Relaxed structures from a DFT study of acetone adsorbed on bare TiN(100)

They can include metastable forms and reference structures, such as a clean host or a free molecule. Learned potentials proposed many of the starting structures, and made any amorphous part.

A slab (C3H6N52OTi52), relaxed in rev-vdW-DF2 with the first 52 atoms held:
114
Lattice="10.7851 0 0 0 10.7851 0 0 0 27.0378" pbc="T T F"
N 0 0 5.007
Ti 2.074 0.415 5.007
N 4.148 0.829 5.007
Ti 6.222 1.245 5.007
N 8.297 1.659 5.007
Ti 10.37 2.074 5.007
N 1.659 2.489 5.007
Ti 3.733 2.904 5.007
N 5.807 3.319 5.007
Ti 7.881 3.733 5.007
N 9.955 4.148 5.007
Ti 1.245 4.563 5.007
N 3.319 4.978 5.007
Ti 5.393 5.393 5.007
N 7.466 5.807 5.007
Ti 9.54 6.222 5.007
N 0.829 6.637 5.007
Ti 2.904 7.052 5.007
N 4.978 7.466 5.007
Ti 7.052 7.881 5.007
N 9.126 8.297 5.007
Ti 0.415 8.711 5.007
N 2.489 9.126 5.007
Ti 4.563 9.54 5.007
N 6.637 9.955 5.007
Ti 8.711 10.37 5.007
Ti 0 0 7.122
N 2.074 0.415 7.122
Ti 4.148 0.829 7.122
N 6.222 1.245 7.122
Ti 8.297 1.659 7.122
N 10.37 2.074 7.122
Ti 1.659 2.489 7.122
N 3.733 2.904 7.122
Ti 5.807 3.319 7.122
N 7.881 3.733 7.122
Ti 9.955 4.148 7.122
N 1.245 4.563 7.122
Ti 3.319 4.978 7.122
N 5.393 5.393 7.122
Ti 7.466 5.807 7.122
N 9.54 6.222 7.122
Ti 0.829 6.637 7.122
N 2.904 7.052 7.122
Ti 4.978 7.466 7.122
N 7.052 7.881 7.122
Ti 9.126 8.297 7.122
N 0.415 8.711 7.122
Ti 2.489 9.126 7.122
N 4.563 9.54 7.122
Ti 6.637 9.955 7.122
N 8.711 10.37 7.122
Ti 2.103 0.419 9.231
Ti 6.194 1.262 9.222
Ti 10.37 2.074 9.225
N 1.663 2.491 9.249
Ti 3.76 2.883 9.223
Ti 7.86 3.729 9.235
Ti 1.245 4.569 9.232
Ti 5.396 5.367 9.234
Ti 9.54 6.221 9.234
Ti 2.904 7.062 9.23
Ti 7.053 7.871 9.23
Ti 0.415 8.713 9.235
Ti 4.557 9.572 9.23
N 6.637 9.957 9.25
Ti 8.711 10.368 9.232
N 0.007 0.003 9.255
N 4.149 0.831 9.29
N 8.292 1.658 9.253
N 5.804 3.315 9.271
N 9.951 4.146 9.252
N 3.319 4.977 9.254
N 7.465 5.803 9.258
N 0.83 6.639 9.251
N 4.978 7.469 9.258
N 9.125 8.295 9.251
N 2.491 9.13 9.257
Ti 10.779 0.003 11.243
Ti 8.309 1.656 11.242
Ti 1.653 2.495 11.232
Ti 9.958 4.145 11.242
Ti 3.313 4.99 11.242
Ti 0.83 6.638 11.245
Ti 4.98 7.463 11.241
Ti 9.124 8.296 11.245
Ti 6.642 9.95 11.232
N 6.261 1.222 11.277
N 3.696 2.931 11.278
Ti 7.462 5.802 11.254
Ti 2.496 9.133 11.251
N 2.077 0.42 11.388
N 10.372 2.074 11.393
Ti 5.801 3.307 11.434
N 7.88 3.727 11.403
N 1.242 4.567 11.393
N 5.387 5.389 11.405
N 9.54 6.221 11.396
N 2.903 7.059 11.393
N 7.051 7.875 11.393
N 0.415 8.714 11.395
N 4.569 9.545 11.39
N 8.714 10.367 11.393
Ti 4.157 0.844 11.597
O 4.493 1.345 13.331
C 5.287 2.538 13.528
H 7.119 1.377 13.792
H 3.51 3.78 13.793
C 6.533 2.153 14.317
C 4.451 3.538 14.318
H 7.182 3.028 14.48
H 5.008 4.475 14.482
H 6.264 1.733 15.307
H 4.168 3.127 15.307

A slab (C3H6N52OTi52), relaxed in vdW-DF2 with the first 52 atoms held:
114
Lattice="11.0371 0 0 0 11.0371 0 0 0 27.6696" pbc="T T F"
N 0 0 5.124
Ti 2.122 0.424 5.124
N 4.245 0.849 5.124
Ti 6.367 1.274 5.124
N 8.491 1.698 5.124
Ti 10.613 2.122 5.124
N 1.698 2.547 5.124
Ti 3.821 2.972 5.124
N 5.943 3.396 5.124
Ti 8.065 3.821 5.124
N 10.188 4.245 5.124
Ti 1.274 4.67 5.124
N 3.396 5.094 5.124
Ti 5.519 5.519 5.124
N 7.641 5.943 5.124
Ti 9.763 6.367 5.124
N 0.849 6.792 5.124
Ti 2.972 7.217 5.124
N 5.094 7.641 5.124
Ti 7.217 8.065 5.124
N 9.339 8.491 5.124
Ti 0.424 8.915 5.124
N 2.547 9.339 5.124
Ti 4.67 9.763 5.124
N 6.792 10.188 5.124
Ti 8.915 10.613 5.124
Ti 0 0 7.288
N 2.122 0.424 7.288
Ti 4.245 0.849 7.288
N 6.367 1.274 7.288
Ti 8.491 1.698 7.288
N 10.613 2.122 7.288
Ti 1.698 2.547 7.288
N 3.821 2.972 7.288
Ti 5.943 3.396 7.288
N 8.065 3.821 7.288
Ti 10.188 4.245 7.288
N 1.274 4.67 7.288
Ti 3.396 5.094 7.288
N 5.519 5.519 7.288
Ti 7.641 5.943 7.288
N 9.763 6.367 7.288
Ti 0.849 6.792 7.288
N 2.972 7.217 7.288
Ti 5.094 7.641 7.288
N 7.217 8.065 7.288
Ti 9.339 8.491 7.288
N 0.424 8.915 7.288
Ti 2.547 9.339 7.288
N 4.67 9.763 7.288
Ti 6.792 10.188 7.288
N 8.915 10.613 7.288
Ti 10.613 2.122 9.441
Ti 1.276 4.677 9.449
Ti 2.973 7.231 9.448
Ti 7.216 8.05 9.448
Ti 8.913 10.609 9.448
N 0.008 0.004 9.484
Ti 2.162 0.43 9.452
N 4.246 0.849 9.495
Ti 6.328 1.299 9.45
N 8.486 1.696 9.478
N 1.701 2.55 9.475
Ti 3.857 2.941 9.45
N 5.941 3.393 9.485
Ti 8.034 3.815 9.456
N 10.182 4.242 9.481
N 3.397 5.094 9.479
Ti 5.523 5.479 9.454
N 7.638 5.936 9.487
Ti 9.762 6.366 9.453
N 0.85 6.795 9.478
N 5.094 7.643 9.489
N 9.337 8.488 9.478
Ti 0.425 8.917 9.454
N 2.55 9.345 9.485
Ti 4.662 9.809 9.451
N 6.792 10.188 9.476
Ti 11.028 0 11.513
N 6.406 1.251 11.537
Ti 8.507 1.696 11.505
Ti 1.69 2.549 11.497
N 3.784 2.998 11.537
Ti 10.193 4.243 11.511
Ti 3.387 5.108 11.506
Ti 7.634 5.934 11.526
Ti 0.85 6.795 11.515
Ti 5.097 7.635 11.512
Ti 9.335 8.489 11.515
Ti 2.56 9.352 11.522
Ti 6.794 10.182 11.498
N 10.614 2.121 11.648
N 1.27 4.674 11.646
N 2.971 7.223 11.648
N 7.216 8.059 11.649
N 0.424 8.917 11.649
N 8.919 10.608 11.646
N 2.131 0.432 11.65
N 8.058 3.811 11.665
N 5.511 5.511 11.668
N 9.763 6.366 11.65
N 4.676 9.772 11.652
Ti 5.935 3.382 11.757
Ti 4.258 0.872 11.933
O 4.61 1.398 13.668
C 5.427 2.623 13.897
H 7.248 1.442 14.187
H 3.636 3.849 14.186
C 6.662 2.206 14.709
C 4.566 3.602 14.709
H 7.31 3.069 14.891
H 5.114 4.532 14.893
H 6.373 1.785 15.684
H 4.288 3.173 15.683
